Relaxed structures: Pnma Pd3B(001) on Fm-3m Cu(110)

2 cells of Pd3B(001) on 9 of Cu(110), with [010] along [1-10]; the film is strained by −0.5% and −2.2% in the plane and +1.8% along its normal. The learned potential PET-MAD placed the film on the substrate, for up to three pairs of terminations. DFT then relaxed up to 6 Å on each side of the interface, with the rest of the substrate held and the rest of the film rigid, and the same atoms of each slab alone.

The interface (20 B, 90 Cu and 60 Pd atoms), relaxed in r2SCAN+rVV10:
170
Lattice="7.5718 0 0 0 10.7081 0 0 0 38.4" pbc="T T F"
Cu 1.266 1.783 7.516
Cu 3.789 1.783 7.516
Cu 6.313 1.783 7.516
Cu 1.266 5.352 7.516
Cu 3.789 5.352 7.516
Cu 6.313 5.352 7.516
Cu 1.266 8.921 7.516
Cu 3.789 8.921 7.516
Cu 6.313 8.921 7.516
Cu 0.004 3.568 8.651
Cu 2.528 3.568 8.651
Cu 5.052 3.568 8.651
Cu 0.004 7.137 8.651
Cu 2.528 7.137 8.651
Cu 5.052 7.137 8.651
Cu 0.004 10.706 8.651
Cu 2.528 10.706 8.651
Cu 5.052 10.706 8.651
Cu 1.267 1.785 9.948
Cu 3.791 1.785 9.948
Cu 6.315 1.785 9.948
Cu 1.267 5.354 9.948
Cu 3.791 5.354 9.948
Cu 6.315 5.354 9.948
Cu 1.267 8.924 9.948
Cu 3.791 8.924 9.948
Cu 6.315 8.924 9.948
Cu 0.001 0 11.183
Cu 2.525 0 11.183
Cu 5.049 0 11.183
Cu 0.001 3.569 11.183
Cu 2.525 3.569 11.183
Cu 5.049 3.569 11.183
Cu 0.001 7.139 11.183
Cu 2.525 7.139 11.183
Cu 5.049 7.139 11.183
Cu 1.262 1.785 12.421
Cu 3.786 1.785 12.421
Cu 6.31 1.785 12.421
Cu 1.262 5.354 12.421
Cu 3.786 5.354 12.421
Cu 6.31 5.354 12.421
Cu 1.262 8.924 12.421
Cu 3.786 8.924 12.421
Cu 6.31 8.924 12.421
Cu 2.522 0.025 13.688
Cu 5.045 0.021 13.698
Cu 7.569 0.026 13.688
Cu 0 3.552 13.694
Cu 2.519 3.552 13.694
Cu 5.045 3.556 13.682
Cu -0.001 7.134 13.672
Cu 2.52 7.134 13.672
Cu 5.046 7.138 13.668
Cu 1.257 5.32 14.943
Cu 3.776 5.317 14.919
Cu 6.311 5.317 14.919
Cu 1.257 8.956 14.904
Cu 3.787 8.953 14.929
Cu 6.3 8.953 14.929
Cu 1.257 1.797 14.985
Cu 3.784 1.802 14.974
Cu 6.301 1.802 14.975
Cu 2.518 7.141 16.117
Cu 5.041 7.111 16.107
Cu 7.564 7.14 16.117
Cu 2.522 0.043 16.199
Cu 7.56 0.043 16.2
Cu 5.041 0.054 16.238
Cu 5.041 3.557 16.223
Cu 0.007 3.537 16.258
Cu 2.503 3.537 16.258
Cu 3.75 5.347 17.416
Cu 6.328 5.347 17.416
Cu 1.253 5.363 17.45
Cu 1.253 8.949 17.358
Cu 3.815 8.913 17.414
Cu 6.263 8.913 17.414
Cu 3.765 1.815 17.555
Cu 6.314 1.815 17.556
Cu 1.253 1.786 17.668
Cu 5.038 7.065 18.506
Cu 0.042 7.212 18.521
Cu 2.462 7.212 18.521
Cu 2.564 10.558 18.631
Cu 7.512 10.557 18.632
Cu 5.038 3.706 18.719
Cu 0.024 3.716 18.809
Cu 2.481 3.716 18.808
Cu 5.038 10.661 18.779
B 5.038 8.778 19.765
Pd 3.635 1.831 20.201
Pd 6.44 1.831 20.202
Pd 1.252 5.755 20.242
Pd 1.251 0.578 20.539
Pd 3.684 7.324 20.611
Pd 6.389 7.325 20.612
B 5.038 3.227 20.697
Pd 1.25 8.518 20.852
Pd 3.638 4.638 21.033
Pd 6.437 4.638 21.034
Pd 3.678 9.943 20.985
Pd 6.395 9.945 20.988
Pd 1.251 3.146 21.14
B 5.032 0.712 21.684
B 5.037 6.127 21.768
B 1.253 4.915 22.226
B 1.251 10.175 22.24
Pd 5.04 2.594 22.695
Pd 2.626 1.129 22.847
Pd 7.454 1.13 22.848
Pd 2.588 6.467 22.882
Pd 7.492 6.468 22.88
Pd 5.038 8.011 22.871
Pd 2.603 9.151 23.517
Pd 7.472 9.151 23.521
Pd 2.611 3.797 23.556
Pd 7.466 3.797 23.56
Pd 5.041 5.287 23.689
Pd 5.04 10.658 23.67
B 1.255 2.242 24.139
B 1.254 7.613 24.162
B 5.041 3.427 24.773
B 5.04 8.79 24.824
Pd 1.252 0.364 25.19
Pd 1.252 5.715 25.217
Pd 3.683 1.87 25.294
Pd 6.391 1.861 25.293
Pd 3.67 7.219 25.312
Pd 6.404 7.21 25.31
Pd 3.678 4.545 26.039
Pd 3.678 9.899 26.039
Pd 1.251 3.052 26.142
Pd 6.399 4.531 26.05
Pd 1.251 8.406 26.142
Pd 6.399 9.885 26.05
B 5.04 0.739 26.603
B 5.04 6.093 26.603
B 1.252 4.934 27.197
B 1.252 10.288 27.197
Pd 2.615 1.12 27.747
Pd 7.461 1.123 27.744
Pd 5.038 2.619 27.674
Pd 2.615 6.474 27.747
Pd 7.461 6.477 27.744
Pd 5.038 7.973 27.674
Pd 2.609 3.788 28.482
Pd 7.468 3.79 28.49
Pd 2.609 9.142 28.482
Pd 7.468 9.144 28.49
Pd 5.037 5.288 28.602
Pd 5.037 10.642 28.602
B 1.254 2.206 29.093
B 1.254 7.561 29.093
B 5.04 3.385 29.69
B 5.04 8.739 29.69
Pd 1.252 0.371 30.1
Pd 1.252 5.725 30.1
Pd 3.645 1.861 30.272
Pd 6.433 1.858 30.269
Pd 3.645 7.216 30.272
Pd 6.433 7.212 30.269
B 5.039 0.582 30.944
Pd 1.252 3.058 30.942
Pd 3.636 4.495 30.941
Pd 6.437 4.49 30.946
B 5.039 5.936 30.944
Pd 1.252 8.413 30.942
Pd 3.636 9.849 30.941
Pd 6.437 9.845 30.946

The strained slab of Pnma Pd3B(001) alone (20 B and 60 Pd atoms), relaxed in r2SCAN+rVV10:
80
Lattice="7.5718 0 0 0 10.7081 0 0 0 24" pbc="T T F"
Pd 1.263 0.404 6.738
Pd 3.643 1.849 6.724
Pd 6.454 1.849 6.722
B 5.048 3.287 6.71
Pd 1.262 5.758 6.738
Pd 3.642 7.204 6.723
Pd 6.453 7.203 6.723
B 5.048 8.642 6.708
Pd 3.654 4.566 7.413
Pd 6.441 4.565 7.414
Pd 3.656 9.92 7.414
Pd 6.443 9.919 7.412
Pd 1.261 3.07 7.576
Pd 1.262 8.424 7.576
B 5.051 0.755 7.97
B 5.047 6.109 7.969
B 1.262 4.909 8.585
B 1.261 10.263 8.585
Pd 5.047 2.65 9.053
Pd 5.048 8.004 9.054
Pd 2.616 1.148 9.19
Pd 7.479 1.147 9.188
Pd 2.617 6.502 9.189
Pd 7.481 6.502 9.188
Pd 2.624 3.832 9.924
Pd 7.47 3.831 9.926
Pd 2.624 9.186 9.923
Pd 7.47 9.185 9.927
Pd 5.049 5.335 9.992
Pd 5.049 10.689 9.992
B 1.262 2.28 10.48
B 1.263 7.634 10.48
B 5.051 3.457 11.052
B 5.051 8.811 11.052
Pd 1.261 0.395 11.541
Pd 1.261 5.749 11.541
Pd 3.696 1.886 11.623
Pd 6.398 1.877 11.621
Pd 3.695 7.24 11.623
Pd 6.398 7.231 11.621
Pd 3.687 4.567 12.368
Pd 6.409 4.554 12.38
Pd 3.687 9.921 12.368
Pd 6.409 9.908 12.38
Pd 1.26 3.075 12.471
Pd 1.26 8.429 12.471
B 5.049 0.761 12.933
B 5.049 6.115 12.933
B 1.261 4.956 13.526
B 1.261 10.31 13.526
Pd 5.047 2.641 14.004
Pd 5.047 7.995 14.004
Pd 2.625 1.142 14.077
Pd 7.47 1.145 14.073
Pd 2.625 6.496 14.077
Pd 7.47 6.499 14.073
Pd 2.618 3.811 14.812
Pd 7.478 3.813 14.819
Pd 2.618 9.165 14.812
Pd 7.478 9.167 14.819
Pd 5.046 5.31 14.931
Pd 5.046 10.664 14.931
B 1.264 2.229 15.422
B 1.264 7.583 15.422
B 5.049 3.407 16.019
B 5.049 8.761 16.019
Pd 1.261 0.394 16.43
Pd 1.261 5.748 16.43
Pd 3.655 1.884 16.602
Pd 6.442 1.88 16.598
Pd 3.655 7.238 16.602
Pd 6.442 7.234 16.598
B 5.048 0.604 17.273
Pd 1.261 3.081 17.271
Pd 3.645 4.518 17.27
Pd 6.446 4.513 17.275
B 5.048 5.958 17.273
Pd 1.261 8.435 17.271
Pd 3.645 9.872 17.27
Pd 6.446 9.867 17.275
